Relaxed structures from a DFT study of these cases:
- the reaction Zr(CH3)* + F* + CH4(g) → Zr(CH3)2* + HF(g) at a top Zr atom (originally bonded to already come out onto the surface, 6.4 Å from its site, and has 6 F) on fluorinated monoclinic ZrO2(-111), with 18.0 F per nm²
- the reaction Zr(CH3)2* + 2 F* → Zr vacancy + ZrF2(CH3)2(g) at a top Zr atom (originally bonded to already come out onto the surface, 6.4 Å from its site, and has 6 F) on fluorinated monoclinic ZrO2(-111), with 18.0 F per nm²
- the reaction Zr* + 4 F* → Zr vacancy + ZrF4(g) at a top Zr atom (originally bonded to already come out onto the surface, 6.4 Å from its site, and has 6 F) on fluorinated monoclinic ZrO2(-111), with 18.0 F per nm²
- the reaction Zr* + 4 F* + 2 CH4(g) → Zr vacancy + ZrF2(CH3)2(g) + 2 HF(g) at a top Zr atom (originally bonded to already come out onto the surface, 6.4 Å from its site, and has 6 F) on fluorinated monoclinic ZrO2(-111), with 18.0 F per nm²
- a top Zr atom (originally bonded to already come out onto the surface, 6.4 Å from its site, and has 6 F) carrying 1 CH3 (the surface has 1 F fewer) on fluorinated monoclinic ZrO2(-111), with 18.0 F per nm²
- a top Zr atom (originally bonded to already come out onto the surface, 6.4 Å from its site, and has 6 F) carrying 2 CH3 (the surface has 2 F fewer) on fluorinated monoclinic ZrO2(-111), with 18.0 F per nm²

They can include metastable forms and reference structures, such as a clean host or a free molecule. Learned potentials proposed many of the starting structures, and made any amorphous part.

A slab (C2F46H6O48Zr36), relaxed in r2SCAN+rVV10 with the first 48 atoms held:
138
Lattice="11.9703 0 0 -4.9808 11.1149 0 0 0 30" pbc="T T F"
F 9.416 1.998 6.005
F 3.769 5.708 6.004
F -1.879 9.416 6
F 6.556 1.361 6.582
F 0.907 5.067 6.582
F 7.224 8.771 6.582
F 2.499 2.951 6.812
F 8.819 6.657 6.812
F 3.168 10.36 6.813
F -0.054 2.424 6.918
F 6.268 6.127 6.92
F 0.618 9.832 6.919
F 1.662 0.015 7.116
F 7.983 3.722 7.116
F 2.332 7.427 7.116
F 10.669 0.321 7.457
F 5.018 4.027 7.457
F -0.633 7.733 7.457
Zr 9.733 2.516 7.792
Zr 4.082 6.221 7.793
Zr -1.568 9.925 7.79
O 4.276 0.652 7.855
O -1.375 4.358 7.854
O 4.945 8.062 7.856
Zr 6.382 0.217 8.083
Zr 0.73 3.923 8.081
Zr 7.05 7.628 8.082
Zr 3.832 2.529 8.253
Zr -1.818 6.235 8.253
Zr 4.502 9.94 8.254
F 8.421 0.907 8.529
F 2.77 4.612 8.528
F -2.88 8.319 8.529
Zr 0.496 0.382 8.725
Zr 6.815 4.087 8.724
Zr 1.165 7.793 8.724
F 1.828 2.098 8.913
F 8.149 5.802 8.914
F 2.499 9.507 8.915
O 5.924 2.207 8.965
O 0.273 5.912 8.964
O 6.593 9.617 8.966
O -0.662 2.122 9.224
O 5.658 5.827 9.225
O 0.008 9.533 9.225
O 8.57 3.279 9.473
O 2.92 6.984 9.473
O -2.73 10.69 9.473
O 3.851 2.97 10.205
O -1.796 6.667 10.199
O 4.521 10.369 10.193
O 6.655 0.252 10.519
O 1.009 3.954 10.533
O 7.331 7.639 10.508
O 0.224 0.288 10.839
O 6.548 3.995 10.842
O 0.889 7.695 10.84
Zr -0.086 5.722 11.127
Zr 6.239 9.423 11.115
Zr 5.537 2.036 11.156
O 4.242 0.462 11.299
Zr -0.28 2.365 11.344
O -1.408 4.168 11.33
Zr 6.029 6.064 11.325
O 4.924 7.87 11.302
Zr 0.387 9.785 11.344
Zr 8.608 3.535 11.542
O 4.062 5.451 11.547
Zr 2.953 7.259 11.543
Zr -2.693 10.948 11.547
O 9.711 1.736 11.565
O -1.566 9.14 11.59
Zr 8.42 0.164 11.727
Zr -2.875 7.581 11.746
Zr 2.798 3.878 11.774
O 1.79 1.901 12.022
O 8.105 5.603 12.041
O 2.426 9.324 12.028
O 7.308 1.971 12.395
O 1.673 5.674 12.397
O -3.976 9.354 12.357
O 4.504 2.941 12.721
O -1.182 6.618 12.681
O 5.172 10.328 12.654
O -0.255 2.622 13.39
O 6.041 6.276 13.393
O 0.455 10.167 13.42
O 3.326 7.546 13.638
O 2.64 0.06 13.666
O 8.877 3.747 13.731
O 2.375 3.69 13.909
O -3.255 7.388 13.903
F 0.809 7.569 13.931
O 3.126 11.078 13.854
F 0.185 0.085 13.962
Zr 1.478 1.818 14.12
Zr 7.784 5.533 14.131
Zr 2.17 9.257 14.171
F 6.454 3.771 14.348
F 6.235 8.658 14.345
F -0.111 4.972 14.383
F 5.559 1.43 14.62
Zr -1.174 7.066 14.616
Zr 5.188 10.747 14.596
Zr 7.716 1.958 14.699
Zr 1.929 5.732 14.739
Zr 4.38 3.397 14.755
Zr -3.678 9.383 14.787
O 9.785 1.52 14.946
O 4.003 5.339 14.906
O -1.572 8.958 14.959
Zr 4.879 7.13 15.112
Zr -0.747 10.825 15.128
Zr -1.432 3.389 15.178
F 3.201 1.817 15.428
F -2.358 5.553 15.424
F 3.984 9.291 15.442
F 0.356 2.208 15.768
F 6.679 6.02 15.765
F 0.973 9.573 15.767
F 2.67 7.255 15.915
F 0.182 6.656 16.048
F 6.527 10.316 16.049
F -2.883 10.808 16.011
F 7.489 0.726 16.18
F 1.898 4.577 16.264
F 8.161 8.226 16.293
F 5.094 3.292 16.533
C 8.236 3.285 16.546
H 7.156 3.092 16.681
H 8.324 4.343 16.788
F 4.54 0.171 16.931
F 5.101 7.537 16.941
C -0.966 3.91 17.285
H 8.695 2.723 17.358
H 0.066 4.253 17.363
H -1.03 2.972 17.85
H -1.625 4.639 17.757

A slab (C2F46H6O48Zr36), relaxed in r2SCAN+rVV10 with the first 48 atoms held:
138
Lattice="11.9703 0 0 -4.9808 11.1149 0 0 0 30" pbc="T T F"
F 9.416 1.998 6.005
F 3.769 5.708 6.004
F -1.879 9.416 6
F 6.556 1.361 6.582
F 0.907 5.067 6.582
F 7.224 8.771 6.582
F 2.499 2.951 6.812
F 8.819 6.657 6.812
F 3.168 10.36 6.813
F -0.054 2.424 6.918
F 6.268 6.127 6.92
F 0.618 9.832 6.919
F 1.662 0.015 7.116
F 7.983 3.722 7.116
F 2.332 7.427 7.116
F 10.669 0.321 7.457
F 5.018 4.027 7.457
F -0.633 7.733 7.457
Zr 9.733 2.516 7.792
Zr 4.082 6.221 7.793
Zr -1.568 9.925 7.79
O 4.276 0.652 7.855
O -1.375 4.358 7.854
O 4.945 8.062 7.856
Zr 6.382 0.217 8.083
Zr 0.73 3.923 8.081
Zr 7.05 7.628 8.082
Zr 3.832 2.529 8.253
Zr -1.818 6.235 8.253
Zr 4.502 9.94 8.254
F 8.421 0.907 8.529
F 2.77 4.612 8.528
F -2.88 8.319 8.529
Zr 0.496 0.382 8.725
Zr 6.815 4.087 8.724
Zr 1.165 7.793 8.724
F 1.828 2.098 8.913
F 8.149 5.802 8.914
F 2.499 9.507 8.915
O 5.924 2.207 8.965
O 0.273 5.912 8.964
O 6.593 9.617 8.966
O -0.662 2.122 9.224
O 5.658 5.827 9.225
O 0.008 9.533 9.225
O 8.57 3.279 9.473
O 2.92 6.984 9.473
O -2.73 10.69 9.473
O 3.852 2.966 10.198
O -1.796 6.666 10.192
O 4.519 10.378 10.204
O 6.656 0.245 10.525
O 1.006 3.938 10.503
O 7.326 7.661 10.517
O 0.224 0.289 10.843
O 6.54 3.991 10.842
O 0.892 7.697 10.839
Zr 5.561 2.021 11.129
Zr -0.081 5.713 11.111
Zr 6.21 9.443 11.145
O 4.245 0.465 11.315
Zr -0.286 2.357 11.341
O -1.392 4.159 11.32
Zr 6.034 6.073 11.339
O 4.913 7.873 11.299
Zr 0.386 9.775 11.338
Zr 8.606 3.543 11.549
Zr 2.958 7.241 11.541
Zr -2.693 10.968 11.548
O 9.718 1.738 11.562
O 4.077 5.436 11.579
O -1.585 9.149 11.575
Zr -2.877 7.577 11.721
Zr 8.436 0.174 11.77
Zr 2.769 3.868 11.75
O 1.77 1.914 12.033
O 8.093 5.616 12.02
O 2.455 9.311 12.03
O 7.317 1.961 12.383
O 1.67 5.647 12.358
O -3.984 9.377 12.386
O 4.458 2.922 12.682
O -1.163 6.606 12.655
O 5.171 10.355 12.706
O -0.274 2.575 13.439
O 6.098 6.417 13.402
O 0.425 10.059 13.395
O 8.947 3.799 13.649
O 2.605 0.058 13.698
O 3.316 7.466 13.657
O 2.386 3.698 13.931
F 6.455 3.847 13.947
O -3.217 7.385 13.869
F 0.854 7.51 13.924
O 3.055 11.102 13.911
Zr 7.82 5.525 14.141
Zr 2.17 9.228 14.131
F 0.174 0.043 14.229
Zr 1.444 1.853 14.193
F 5.533 1.29 14.353
F -0.071 4.959 14.393
F 6.244 8.787 14.507
Zr 4.467 3.364 14.626
Zr -1.123 7.032 14.588
Zr -3.581 9.355 14.657
Zr 5.1 10.803 14.713
Zr 7.574 2.014 14.771
Zr 1.993 5.715 14.762
O -1.511 8.92 14.906
O 9.643 1.599 15
O 4.092 5.269 14.958
Zr 4.925 7.125 15.119
Zr -0.728 10.801 15.126
Zr -1.439 3.405 15.159
F 3.295 1.852 15.438
F -2.352 5.586 15.399
F 3.921 9.247 15.414
F 6.673 5.915 15.76
F 1.011 9.585 15.754
F 8.331 3.526 15.955
F 0.223 6.665 16.042
F 2.766 7.172 15.976
F 5.818 2.963 16.056
F -2.76 10.672 16.055
F 8.092 8.309 16.226
F 7.424 0.856 16.274
H 0.981 1.122 16.317
C 0.449 2.087 16.255
F 1.92 4.645 16.342
F 6.023 10.566 16.392
H -0.436 1.824 16.838
F 4.638 0.235 16.891
H 1.029 2.776 16.868
F 5.204 7.566 16.93
C -1.252 4.047 17.313
H -1.986 4.821 17.541
H -0.257 4.416 17.573
H 10.5 3.201 17.974

A slab (C2F46H6O48Zr36), relaxed in r2SCAN+rVV10 with the first 48 atoms held:
138
Lattice="11.9703 0 0 -4.9808 11.1149 0 0 0 30" pbc="T T F"
F 9.416 1.998 6.005
F 3.769 5.708 6.004
F -1.879 9.416 6
F 6.556 1.361 6.582
F 0.907 5.067 6.582
F 7.224 8.771 6.582
F 2.499 2.951 6.812
F 8.819 6.657 6.812
F 3.168 10.36 6.813
F -0.054 2.424 6.918
F 6.268 6.127 6.92
F 0.618 9.832 6.919
F 1.662 0.015 7.116
F 7.983 3.722 7.116
F 2.332 7.427 7.116
F 10.669 0.321 7.457
F 5.018 4.027 7.457
F -0.633 7.733 7.457
Zr 9.733 2.516 7.792
Zr 4.082 6.221 7.793
Zr -1.568 9.925 7.79
O 4.276 0.652 7.855
O -1.375 4.358 7.854
O 4.945 8.062 7.856
Zr 6.382 0.217 8.083
Zr 0.73 3.923 8.081
Zr 7.05 7.628 8.082
Zr 3.832 2.529 8.253
Zr -1.818 6.235 8.253
Zr 4.502 9.94 8.254
F 8.421 0.907 8.529
F 2.77 4.612 8.528
F -2.88 8.319 8.529
Zr 0.496 0.382 8.725
Zr 6.815 4.087 8.724
Zr 1.165 7.793 8.724
F 1.828 2.098 8.913
F 8.149 5.802 8.914
F 2.499 9.507 8.915
O 5.924 2.207 8.965
O 0.273 5.912 8.964
O 6.593 9.617 8.966
O -0.662 2.122 9.224
O 5.658 5.827 9.225
O 0.008 9.533 9.225
O 8.57 3.279 9.473
O 2.92 6.984 9.473
O -2.73 10.69 9.473
O 3.852 2.966 10.198
O -1.796 6.666 10.192
O 4.519 10.378 10.203
O 6.656 0.244 10.524
O 1.006 3.938 10.505
O 7.326 7.66 10.516
O 0.224 0.289 10.843
O 6.54 3.991 10.842
O 0.893 7.697 10.839
Zr 5.561 2.021 11.129
Zr -0.082 5.714 11.112
Zr 6.211 9.443 11.143
O 4.245 0.465 11.316
Zr -0.286 2.358 11.341
O -1.392 4.159 11.32
Zr 6.034 6.073 11.338
O 4.913 7.873 11.297
Zr 0.387 9.775 11.339
Zr 8.606 3.542 11.549
Zr 2.958 7.241 11.54
Zr -2.693 10.968 11.548
O 9.719 1.738 11.562
O 4.076 5.436 11.578
O -1.584 9.149 11.574
Zr -2.876 7.578 11.721
Zr 8.435 0.174 11.769
Zr 2.769 3.868 11.751
O 1.77 1.914 12.035
O 8.093 5.615 12.019
O 2.455 9.312 12.031
O 7.317 1.96 12.382
O 1.67 5.647 12.36
O -3.984 9.377 12.384
O 4.459 2.923 12.684
O -1.164 6.607 12.656
O 5.17 10.354 12.705
O -0.272 2.581 13.44
O 6.095 6.413 13.401
O 0.426 10.06 13.395
O 2.607 0.059 13.698
O 8.945 3.796 13.651
O 3.318 7.466 13.656
O 2.387 3.699 13.932
F 6.456 3.846 13.949
O -3.219 7.386 13.867
F 0.854 7.51 13.926
O 3.056 11.102 13.912
Zr 7.82 5.526 14.138
Zr 2.171 9.227 14.133
F 0.174 0.045 14.216
Zr 1.444 1.854 14.193
F 5.535 1.291 14.355
F -0.071 4.962 14.397
F 6.245 8.784 14.501
Zr 4.468 3.364 14.627
Zr -1.125 7.033 14.59
Zr -3.583 9.355 14.658
Zr 5.104 10.802 14.709
Zr 7.578 2.014 14.772
Zr 1.993 5.716 14.76
O -1.513 8.921 14.905
O 9.648 1.595 14.999
O 4.091 5.27 14.96
Zr 4.925 7.125 15.118
Zr -0.728 10.802 15.124
Zr -1.437 3.404 15.161
F 3.296 1.852 15.438
F -2.357 5.587 15.397
F 3.925 9.247 15.415
F 6.673 5.915 15.758
F 1.012 9.585 15.755
F 8.34 3.518 15.962
F 0.214 6.672 16.048
F 2.761 7.178 15.972
F 5.819 2.965 16.059
F -2.764 10.672 16.055
F 8.092 8.306 16.226
F 7.425 0.856 16.275
H 0.961 1.109 16.308
C 0.449 2.086 16.253
F 1.915 4.65 16.343
F 6.042 10.559 16.381
F 4.634 0.229 16.892
H -0.428 1.846 16.855
H 1.055 2.765 16.852
F 5.202 7.564 16.929
C -1.245 4.048 17.313
H -1.948 4.853 17.536
H -0.241 4.366 17.6
H 10.449 3.206 17.959

A slab (C2F46H6O48Zr36), relaxed in r2SCAN+rVV10 with the first 48 atoms held:
138
Lattice="11.9703 0 0 -4.9808 11.1149 0 0 0 30" pbc="T T F"
F 9.416 1.998 6.005
F 3.769 5.708 6.004
F -1.879 9.416 6
F 6.556 1.361 6.582
F 0.907 5.067 6.582
F 7.224 8.771 6.582
F 2.499 2.951 6.812
F 8.819 6.657 6.812
F 3.168 10.36 6.813
F -0.054 2.424 6.918
F 6.268 6.127 6.92
F 0.618 9.832 6.919
F 1.662 0.015 7.116
F 7.983 3.722 7.116
F 2.332 7.427 7.116
F 10.669 0.321 7.457
F 5.018 4.027 7.457
F -0.633 7.733 7.457
Zr 9.733 2.516 7.792
Zr 4.082 6.221 7.793
Zr -1.568 9.925 7.79
O 4.276 0.652 7.855
O -1.375 4.358 7.854
O 4.945 8.062 7.856
Zr 6.382 0.217 8.083
Zr 0.73 3.923 8.081
Zr 7.05 7.628 8.082
Zr 3.832 2.529 8.253
Zr -1.818 6.235 8.253
Zr 4.502 9.94 8.254
F 8.421 0.907 8.529
F 2.77 4.612 8.528
F -2.88 8.319 8.529
Zr 0.496 0.382 8.725
Zr 6.815 4.087 8.724
Zr 1.165 7.793 8.724
F 1.828 2.098 8.913
F 8.149 5.802 8.914
F 2.499 9.507 8.915
O 5.924 2.207 8.965
O 0.273 5.912 8.964
O 6.593 9.617 8.966
O -0.662 2.122 9.224
O 5.658 5.827 9.225
O 0.008 9.533 9.225
O 8.57 3.279 9.473
O 2.92 6.984 9.473
O -2.73 10.69 9.473
O 3.85 2.966 10.199
O -1.795 6.671 10.194
O 4.522 10.376 10.198
O 6.65 0.24 10.512
O 1.004 3.945 10.507
O 7.328 7.653 10.512
O 0.223 0.289 10.842
O 6.54 3.99 10.84
O 0.894 7.699 10.839
Zr 5.554 2.021 11.128
Zr -0.088 5.719 11.117
Zr 6.229 9.431 11.124
O 4.246 0.464 11.326
Zr -0.284 2.362 11.341
O -1.398 4.161 11.314
Zr 6.035 6.067 11.332
O 4.92 7.873 11.305
Zr 0.385 9.772 11.34
Zr 8.607 3.536 11.547
Zr 2.958 7.245 11.538
O 9.723 1.732 11.572
O 4.07 5.44 11.562
O -1.577 9.151 11.577
Zr -2.697 10.965 11.56
Zr 8.418 0.175 11.748
Zr -2.875 7.587 11.737
Zr 2.769 3.878 11.751
O 1.77 1.919 12.03
O 8.102 5.609 12.018
O 2.456 9.314 12.034
O 7.314 1.953 12.365
O 1.669 5.659 12.364
O -3.976 9.374 12.366
O 4.464 2.932 12.686
O -1.168 6.613 12.669
O 5.15 10.343 12.679
O -0.259 2.638 13.431
O 6.07 6.336 13.392
O 0.439 10.057 13.403
O 2.619 0.084 13.71
O 8.943 3.765 13.662
O 3.328 7.473 13.657
O 2.397 3.716 13.929
O -3.245 7.392 13.872
F 0.853 7.519 13.941
O 3.079 11.105 13.9
F 0.179 0.107 13.983
F 6.479 3.81 13.967
Zr 7.825 5.519 14.123
Zr 2.186 9.235 14.147
Zr 1.46 1.876 14.176
F 6.243 8.69 14.346
F 5.55 1.291 14.359
F -0.068 4.982 14.418
Zr 4.486 3.364 14.634
Zr -1.144 7.05 14.606
Zr 5.176 10.781 14.62
Zr -3.66 9.369 14.75
Zr 7.603 1.986 14.778
Zr 1.984 5.727 14.767
O -1.552 8.934 14.907
O 9.7 1.539 15.021
O 4.079 5.263 14.993
Zr 4.93 7.103 15.101
Zr -0.734 10.797 15.108
Zr -1.423 3.39 15.157
F 3.299 1.868 15.442
F -2.364 5.571 15.386
F 3.992 9.284 15.415
F 6.675 5.891 15.748
F 1.018 9.579 15.758
F 8.396 3.447 15.996
F 2.766 7.209 15.964
F 5.829 2.96 16.072
F 0.195 6.702 16.064
F 6.514 10.334 16.069
F -2.765 10.673 16.083
C 0.452 2.061 16.234
F 8.145 8.194 16.242
F 7.434 0.833 16.28
H 0.942 1.073 16.257
F 1.893 4.666 16.35
H 1.102 2.723 16.809
F 4.634 0.232 16.875
H -0.402 1.851 16.879
F 5.248 7.602 16.894
C -1.191 4.062 17.3
H -1.866 4.892 17.518
H -0.179 4.344 17.595
H 10.463 3.233 17.945

A slab (C2F46H6O48Zr36), relaxed in r2SCAN+rVV10 with the first 48 atoms held:
138
Lattice="11.9703 0 0 -4.9808 11.1149 0 0 0 30" pbc="T T F"
F 9.416 1.998 6.005
F 3.769 5.708 6.004
F -1.879 9.416 6
F 6.556 1.361 6.582
F 0.907 5.067 6.582
F 7.224 8.771 6.582
F 2.499 2.951 6.812
F 8.819 6.657 6.812
F 3.168 10.36 6.813
F -0.054 2.424 6.918
F 6.268 6.127 6.92
F 0.618 9.832 6.919
F 1.662 0.015 7.116
F 7.983 3.722 7.116
F 2.332 7.427 7.116
F 10.669 0.321 7.457
F 5.018 4.027 7.457
F -0.633 7.733 7.457
Zr 9.733 2.516 7.792
Zr 4.082 6.221 7.793
Zr -1.568 9.925 7.79
O 4.276 0.652 7.855
O -1.375 4.358 7.854
O 4.945 8.062 7.856
Zr 6.382 0.217 8.083
Zr 0.73 3.923 8.081
Zr 7.05 7.628 8.082
Zr 3.832 2.529 8.253
Zr -1.818 6.235 8.253
Zr 4.502 9.94 8.254
F 8.421 0.907 8.529
F 2.77 4.612 8.528
F -2.88 8.319 8.529
Zr 0.496 0.382 8.725
Zr 6.815 4.087 8.724
Zr 1.165 7.793 8.724
F 1.828 2.098 8.913
F 8.149 5.802 8.914
F 2.499 9.507 8.915
O 5.924 2.207 8.965
O 0.273 5.912 8.964
O 6.593 9.617 8.966
O -0.662 2.122 9.224
O 5.658 5.827 9.225
O 0.008 9.533 9.225
O 8.57 3.279 9.473
O 2.92 6.984 9.473
O -2.73 10.69 9.473
O 3.835 2.929 10.215
O -1.804 6.652 10.204
O 4.522 10.398 10.196
O 1.013 3.934 10.547
O 7.333 7.632 10.545
O 6.661 0.235 10.564
O 0.237 0.316 10.818
O 6.555 4.004 10.824
O 0.894 7.696 10.846
Zr 6.199 9.443 11.15
Zr 5.544 2.037 11.174
Zr -0.095 5.726 11.158
Zr -0.259 2.359 11.279
O -1.402 4.16 11.331
Zr 6.033 6.072 11.348
O 4.912 7.866 11.264
O 4.251 0.453 11.369
Zr 0.413 9.77 11.355
Zr 8.617 3.541 11.486
Zr 2.965 7.247 11.521
Zr -2.681 10.967 11.527
O 9.756 1.753 11.58
O 4.067 5.436 11.556
O -1.577 9.15 11.585
Zr 8.467 0.15 11.804
Zr 2.841 3.834 11.836
Zr -2.862 7.569 11.76
O 2.486 9.299 12.049
O 1.77 1.88 12.122
O 8.086 5.579 12.098
O -3.977 9.417 12.318
O 7.359 1.999 12.353
O 1.669 5.662 12.392
O 4.549 2.953 12.712
O -1.178 6.614 12.696
O 5.175 10.305 12.692
F -0.198 2.766 13.341
O 6.012 6.416 13.41
O 0.481 10.022 13.405
O 3.28 7.414 13.626
F 8.827 3.754 13.681
O -2.328 11.108 13.813
O -3.278 7.46 13.904
O 3.085 11.098 13.948
O 2.461 3.722 13.983
Zr 7.651 5.532 14.192
F 0.765 7.538 14.221
Zr 2.208 9.193 14.182
O 0.208 0.179 14.346
Zr 1.435 1.795 14.267
F 9.748 1.717 14.534
Zr -3.537 9.482 14.528
Zr 7.567 2.019 14.63
F 0.008 5.179 14.572
Zr 2.082 5.741 14.583
O 5.637 1.419 14.725
O 6.565 3.861 14.658
Zr -1.276 7.006 14.704
F 6.316 8.839 14.668
Zr 5.255 10.91 14.764
Zr 4.553 3.343 14.884
O -1.533 8.956 14.981
O 4.079 5.358 15.064
Zr -0.56 10.9 15.079
Zr 4.879 7.2 15.225
F 4.032 9.243 15.328
F 3.194 1.729 15.447
F 9.351 5.605 15.445
F 6.788 6.428 15.815
F 1.195 9.878 15.818
F 0.635 2.559 15.882
F 2.583 7.372 15.864
F 7.894 1.458 16.406
F 1.657 5.005 16.43
F -3.8 9.626 16.395
F -0.464 6.606 16.526
F 10.151 3.359 16.594
F 5.547 10.926 16.628
F 4.802 3.263 16.767
F -1.003 10.857 16.914
F 4.921 7.469 17.084
Zr -0.323 4.405 17.192
H 1.709 2.837 18.28
H -2.287 5.859 18.475
C 0.822 3.306 18.717
C -1.403 5.34 18.868
H 0.185 2.515 19.129
H -0.785 6.08 19.386
H 1.137 3.948 19.543
H -1.741 4.602 19.599

A slab (C2F46H6O48Zr36), relaxed in r2SCAN+rVV10 with the first 48 atoms held:
138
Lattice="11.9703 0 0 -4.9808 11.1149 0 0 0 30" pbc="T T F"
F 9.416 1.998 6.005
F 3.769 5.708 6.004
F -1.879 9.416 6
F 6.556 1.361 6.582
F 0.907 5.067 6.582
F 7.224 8.771 6.582
F 2.499 2.951 6.812
F 8.819 6.657 6.812
F 3.168 10.36 6.813
F -0.054 2.424 6.918
F 6.268 6.127 6.92
F 0.618 9.832 6.919
F 1.662 0.015 7.116
F 7.983 3.722 7.116
F 2.332 7.427 7.116
F 10.669 0.321 7.457
F 5.018 4.027 7.457
F -0.633 7.733 7.457
Zr 9.733 2.516 7.792
Zr 4.082 6.221 7.793
Zr -1.568 9.925 7.79
O 4.276 0.652 7.855
O -1.375 4.358 7.854
O 4.945 8.062 7.856
Zr 6.382 0.217 8.083
Zr 0.73 3.923 8.081
Zr 7.05 7.628 8.082
Zr 3.832 2.529 8.253
Zr -1.818 6.235 8.253
Zr 4.502 9.94 8.254
F 8.421 0.907 8.529
F 2.77 4.612 8.528
F -2.88 8.319 8.529
Zr 0.496 0.382 8.725
Zr 6.815 4.087 8.724
Zr 1.165 7.793 8.724
F 1.828 2.098 8.913
F 8.149 5.802 8.914
F 2.499 9.507 8.915
O 5.924 2.207 8.965
O 0.273 5.912 8.964
O 6.593 9.617 8.966
O -0.662 2.122 9.224
O 5.658 5.827 9.225
O 0.008 9.533 9.225
O 8.57 3.279 9.473
O 2.92 6.984 9.473
O -2.73 10.69 9.473
O 3.841 2.936 10.202
O -1.819 6.64 10.211
O 4.524 10.389 10.197
O 6.677 0.23 10.533
O 0.99 3.939 10.522
O 7.329 7.631 10.562
O 0.225 0.303 10.83
O 6.556 4.001 10.816
O 0.89 7.699 10.845
Zr 5.573 2.003 11.102
Zr -0.121 5.74 11.157
Zr 6.218 9.438 11.158
O 4.265 0.469 11.31
Zr -0.265 2.344 11.303
O 4.912 7.861 11.291
O -1.401 4.15 11.38
Zr 6.022 6.065 11.351
Zr 0.391 9.771 11.364
Zr 8.614 3.539 11.49
O 4.046 5.429 11.544
Zr 2.96 7.244 11.524
O 9.745 1.747 11.598
O -1.577 9.151 11.571
Zr -2.687 10.982 11.561
Zr 8.46 0.141 11.789
Zr 2.76 3.847 11.765
Zr -2.866 7.589 11.79
O 1.761 1.905 12.088
O 8.08 5.57 12.112
O 2.473 9.295 12.052
O 7.337 1.993 12.344
O 1.645 5.663 12.374
O -3.967 9.409 12.36
O 4.584 3.013 12.644
O -1.164 6.642 12.708
O 5.148 10.293 12.679
F -0.176 2.683 13.38
O 5.978 6.34 13.425
O 0.463 10.059 13.411
O 3.25 7.373 13.649
O 2.749 0.09 13.663
F 8.787 3.723 13.698
O 2.461 3.708 13.896
O -3.269 7.447 13.91
O 3.077 11.099 13.945
Zr 7.656 5.54 14.204
Zr 2.164 9.203 14.166
O 0.182 0.132 14.26
Zr 1.47 1.703 14.335
F 0.773 7.521 14.283
F 9.735 1.689 14.613
Zr 7.565 1.99 14.645
Zr 4.582 3.317 14.573
F -0.001 5.169 14.56
Zr 2.075 5.691 14.586
F 6.245 8.799 14.59
O 5.603 1.439 14.695
Zr -1.287 7.016 14.72
Zr -3.571 9.498 14.666
Zr 5.234 10.861 14.723
O 6.564 3.835 14.753
O -1.506 8.98 14.998
O 4.087 5.251 15.135
Zr -0.652 10.905 15.188
Zr 4.845 7.157 15.256
F 3.976 9.223 15.337
F 9.361 5.58 15.449
F 3.298 1.981 15.523
F 6.725 6.33 15.832
F 1.153 9.817 15.808
F 0.63 2.509 15.91
F 2.647 7.234 15.923
F -2.862 11.042 15.939
F 8.096 8.639 16.334
F 7.814 1.421 16.432
F 1.627 4.927 16.419
F -0.468 6.577 16.534
F 10.108 3.315 16.626
F 5.727 10.753 16.552
F 4.474 0.132 17.042
F 4.955 7.508 17.099
Zr -0.365 4.379 17.184
H 1.613 2.778 18.318
H -2.347 5.844 18.429
C 0.761 3.312 18.75
C -1.459 5.344 18.838
H 0.097 2.574 19.214
H -0.851 6.107 19.335
H 1.121 3.979 19.537
H -1.791 4.624 19.59
